Relaxed surfaces of NaBeN (I41/acd)

Miller indices refer to the conventional cell with roughly a = 5.6 Å, c = 16.2 Å. A slab's termination, or an adsorbate's site, needn't be the most stable one. Unless it was free, the lattice is the bulk crystal's, which may come from another functional.

A (001) slab (16 Be, 16 N and 16 Na atoms), relaxed in r2SCAN:
48
Lattice="5.6473 0 0 0 5.6473 0 0 0 29.8466" pbc="T T F"
Na 0 0 7.54
Na 2.824 2.824 7.54
Be 2.097 0.726 8.823
Be 4.921 2.097 8.823
Be 0.726 3.55 8.823
Be 3.55 4.921 8.823
N 3.759 0.937 8.852
N 0.936 1.886 8.852
N 4.711 3.761 8.852
N 1.888 4.71 8.852
Na 0 0 10.295
Na 2.824 2.824 10.295
Na 2.824 0 11.464
Na 0 2.824 11.464
Be 0.736 0.736 12.898
N 4.719 0.929 12.897
N 1.895 1.895 12.897
Be 3.56 2.088 12.898
Be 2.088 3.559 12.898
N 3.752 3.752 12.897
N 0.929 4.718 12.897
Be 4.911 4.912 12.898
Na 2.824 0 14.319
Na 0 2.824 14.319
Na 0 0 15.527
Na 2.824 2.824 15.527
Be 3.56 0.736 16.948
N 1.895 0.929 16.95
N 4.719 1.895 16.95
Be 0.736 2.088 16.948
Be 4.911 3.559 16.948
N 0.929 3.752 16.95
N 3.752 4.718 16.95
Be 2.088 4.912 16.948
Na 0 0 18.383
Na 2.824 2.824 18.383
Na 2.824 0 19.552
Na 0 2.824 19.552
Be 4.921 0.726 21.024
N 0.936 0.937 20.994
N 3.759 1.886 20.994
Be 2.097 2.097 21.024
Be 3.55 3.55 21.024
N 1.888 3.761 20.994
N 4.711 4.71 20.994
Be 0.726 4.921 21.024
Na 2.824 0 22.307
Na 0 2.824 22.307
